Relaxed surfaces of ZnS (F-43m)

Miller indices refer to the conventional cell with roughly a = 5.4 Å. A slab's termination, or an adsorbate's site, needn't be the most stable one. Unless it was free, the lattice is the bulk crystal's, which may come from another functional.

A (110) slab with H added as an adsorbate (HS8Zn8, net moment 1 μB), relaxed in RPBE with the first 8 atoms held:
17
Lattice="3.8975 5.5119 0 -3.8975 5.5119 0 0 0 19.7863" pbc="T T F"
S -1.949 6.844 5.583
S 1.949 6.844 5.583
Zn 0 0.256 6.167
Zn 0 5.768 6.167
Zn -1.949 8.16 7.533
Zn 1.949 8.16 7.533
S 0 4.032 7.714
S 0 9.544 7.714
S -1.942 6.799 9.571
S 1.957 6.803 9.582
Zn 0.012 5.41 9.744
Zn 0.003 10.927 9.715
Zn -1.896 3.039 11.123
Zn 1.956 2.85 11.36
S 0.048 4.108 11.69
S 0.075 9.664 11.713
H -1.168 7.62 12.614

A (110) slab with H added as an adsorbate (HS8Zn8, net moment 0.8 μB), relaxed in RPBE with the first 8 atoms held:
17
Lattice="3.8975 5.5119 0 -3.8975 5.5119 0 0 0 19.7863" pbc="T T F"
S -1.949 6.844 5.583
S 1.949 6.844 5.583
Zn 0 0.256 6.167
Zn 0 5.768 6.167
Zn -1.949 8.16 7.533
Zn 1.949 8.16 7.533
S 0 4.032 7.714
S 0 9.544 7.714
Zn 0.055 5.49 9.615
S -1.949 6.786 9.584
S 1.972 6.84 9.596
Zn -0.027 10.891 9.767
Zn 2.085 2.998 11.1
S -0.027 3.952 11.51
Zn 1.575 7.93 11.804
S -0.044 9.697 11.794
H 0.315 4.827 12.493

A (110) slab with H added as an adsorbate (HS8Zn8, net moment 0.8 μB), relaxed in RPBE with the first 8 atoms held:
17
Lattice="3.8975 5.5119 0 -3.8975 5.5119 0 0 0 19.7863" pbc="T T F"
S -1.949 6.844 5.583
S 1.949 6.844 5.583
Zn 0 0.256 6.167
Zn 0 5.768 6.167
Zn -1.949 8.16 7.533
Zn 1.949 8.16 7.533
S 0 4.032 7.714
S 0 9.544 7.714
S 1.93 6.804 9.631
S -1.982 6.851 9.598
Zn -0.087 5.391 9.723
Zn -0.029 10.919 9.738
Zn -1.684 3.124 11.14
Zn -1.783 8.371 11.36
S 0.115 9.633 11.707
S 0.161 2.844 12.737
H 0.102 1.488 12.829
